Relaxed structures from a DFT study of Ir (Fm-3m); in shear on (111) along [-1-12]

They can include metastable forms, forms that only their symmetry keeps from distorting, and reference structures, such as a clean host or a free molecule. Many lattices were held, and may come from another functional.

The crystal (Ir), relaxed in r2SCAN with its shear strain held at 1.4% and its other strains free:
{"group": "C2/m", "cell": {"a": 4.712, "b": 2.715, "c": 2.701, "beta": 124.75}, "sites": [["Ir", "2a", 0, 0, 0]]}

The crystal (Ir), relaxed in r2SCAN with its shear strain held at 3.5% and its other strains free:
{"group": "C2/m", "cell": {"a": 4.719, "b": 2.71, "c": 2.678, "beta": 123.95}, "sites": [["Ir", "2a", 0, 0, 0]]}

The crystal (Ir), relaxed in r2SCAN with its shear strain held at 7% and its other strains free:
{"group": "C2/m", "cell": {"a": 4.729, "b": 2.702, "c": 2.643, "beta": 122.52}, "sites": [["Ir", "2a", 0, 0, 0]]}

The crystal (Ir), relaxed in r2SCAN with its shear strain held at 10.5% and its other strains free:
{"group": "C2/m", "cell": {"a": 4.736, "b": 2.694, "c": 2.615, "beta": 120.98}, "sites": [["Ir", "2a", 0, 0, 0]]}

The crystal (Ir), relaxed in r2SCAN with its shear strain held at 14% and its other strains free:
{"group": "C2/m", "cell": {"a": 4.74, "b": 2.685, "c": 2.592, "beta": 119.33}, "sites": [["Ir", "2a", 0, 0, 0]]}

The crystal (Ir), relaxed in r2SCAN with its shear strain held at 17.5% and its other strains free:
{"group": "C2/m", "cell": {"a": 4.738, "b": 2.677, "c": 2.576, "beta": 117.54}, "sites": [["Ir", "2a", 0, 0, 0]]}

The crystal (Ir), relaxed in r2SCAN with its shear strain held at 21% and its other strains free:
{"group": "C2/m", "cell": {"a": 4.735, "b": 2.667, "c": 2.566, "beta": 115.69}, "sites": [["Ir", "2a", 0, 0, 0]]}

The crystal (Ir), relaxed in r2SCAN with its shear strain held at 24.5% and its other strains free:
{"group": "C2/m", "cell": {"a": 4.728, "b": 2.659, "c": 2.56, "beta": 113.78}, "sites": [["Ir", "2a", 0, 0, 0]]}

The crystal (Ir), relaxed in r2SCAN with its shear strain held at 19.11% and its other strains free:
{"group": "C2/m", "cell": {"a": 4.738, "b": 2.672, "c": 2.571, "beta": 116.7}, "sites": [["Ir", "2a", 0, 0, 0]]}

The crystal (Ir), relaxed in PBEsol with its shear strain held at 1.4% and its other strains free:
{"group": "C2/m", "cell": {"a": 4.696, "b": 2.705, "c": 2.692, "beta": 124.75}, "sites": [["Ir", "2a", 0, 0, 0]]}

The crystal (Ir), relaxed in PBEsol with its shear strain held at 3.5% and its other strains free:
{"group": "C2/m", "cell": {"a": 4.703, "b": 2.7, "c": 2.668, "beta": 123.95}, "sites": [["Ir", "2a", 0, 0, 0]]}

The crystal (Ir), relaxed in PBEsol with its shear strain held at 7% and its other strains free:
{"group": "C2/m", "cell": {"a": 4.713, "b": 2.691, "c": 2.634, "beta": 122.53}, "sites": [["Ir", "2a", 0, 0, 0]]}

The crystal (Ir), relaxed in PBEsol with its shear strain held at 10.5% and its other strains free:
{"group": "C2/m", "cell": {"a": 4.72, "b": 2.683, "c": 2.605, "beta": 120.99}, "sites": [["Ir", "2a", 0, 0, 0]]}

The crystal (Ir), relaxed in PBEsol with its shear strain held at 14% and its other strains free:
{"group": "C2/m", "cell": {"a": 4.725, "b": 2.674, "c": 2.582, "beta": 119.34}, "sites": [["Ir", "2a", 0, 0, 0]]}

The crystal (Ir), relaxed in PBEsol with its shear strain held at 17.5% and its other strains free:
{"group": "C2/m", "cell": {"a": 4.725, "b": 2.666, "c": 2.566, "beta": 117.58}, "sites": [["Ir", "2a", 0, 0, 0]]}

The crystal (Ir), relaxed in PBEsol with its shear strain held at 21% and its other strains free:
{"group": "C2/m", "cell": {"a": 4.722, "b": 2.656, "c": 2.556, "beta": 115.73}, "sites": [["Ir", "2a", 0, 0, 0]]}

The crystal (Ir), relaxed in PBEsol with its shear strain held at 24.5% and its other strains free:
{"group": "C2/m", "cell": {"a": 4.715, "b": 2.648, "c": 2.55, "beta": 113.83}, "sites": [["Ir", "2a", 0, 0, 0]]}

The crystal (Ir), relaxed in PBEsol with its shear strain held at 22.75% and its other strains free:
{"group": "C2/m", "cell": {"a": 4.72, "b": 2.652, "c": 2.553, "beta": 114.79}, "sites": [["Ir", "2a", 0, 0, 0]]}

The crystal (Ir), relaxed in PBEsol with its shear strain held at 19.34% and its other strains free:
{"group": "C2/m", "cell": {"a": 4.724, "b": 2.66, "c": 2.561, "beta": 116.61}, "sites": [["Ir", "2a", 0, 0, 0]]}

The crystal (Ir), relaxed in RPBE with its shear strain held at 1.4% and its other strains free:
{"group": "C2/m", "cell": {"a": 4.764, "b": 2.744, "c": 2.731, "beta": 124.75}, "sites": [["Ir", "2a", 0, 0, 0]]}

The crystal (Ir), relaxed in RPBE with its shear strain held at 3.5% and its other strains free:
{"group": "C2/m", "cell": {"a": 4.771, "b": 2.739, "c": 2.707, "beta": 123.95}, "sites": [["Ir", "2a", 0, 0, 0]]}

The crystal (Ir), relaxed in RPBE with its shear strain held at 7% and its other strains free:
{"group": "C2/m", "cell": {"a": 4.781, "b": 2.731, "c": 2.672, "beta": 122.52}, "sites": [["Ir", "2a", 0, 0, 0]]}

The crystal (Ir), relaxed in RPBE with its shear strain held at 10.5% and its other strains free:
{"group": "C2/m", "cell": {"a": 4.787, "b": 2.723, "c": 2.643, "beta": 120.97}, "sites": [["Ir", "2a", 0, 0, 0]]}

The crystal (Ir), relaxed in RPBE with its shear strain held at 14% and its other strains free:
{"group": "C2/m", "cell": {"a": 4.792, "b": 2.714, "c": 2.621, "beta": 119.32}, "sites": [["Ir", "2a", 0, 0, 0]]}

The crystal (Ir), relaxed in RPBE with its shear strain held at 17.5% and its other strains free:
{"group": "C2/m", "cell": {"a": 4.791, "b": 2.706, "c": 2.605, "beta": 117.54}, "sites": [["Ir", "2a", 0, 0, 0]]}

The crystal (Ir), relaxed in RPBE with its shear strain held at 21% and its other strains free:
{"group": "C2/m", "cell": {"a": 4.788, "b": 2.696, "c": 2.596, "beta": 115.68}, "sites": [["Ir", "2a", 0, 0, 0]]}

The crystal (Ir), relaxed in RPBE with its shear strain held at 24.5% and its other strains free:
{"group": "C2/m", "cell": {"a": 4.782, "b": 2.688, "c": 2.591, "beta": 113.77}, "sites": [["Ir", "2a", 0, 0, 0]]}

The crystal (Ir), relaxed in RPBE with its shear strain held at 19.04% and its other strains free:
{"group": "C2/m", "cell": {"a": 4.791, "b": 2.701, "c": 2.601, "beta": 116.73}, "sites": [["Ir", "2a", 0, 0, 0]]}
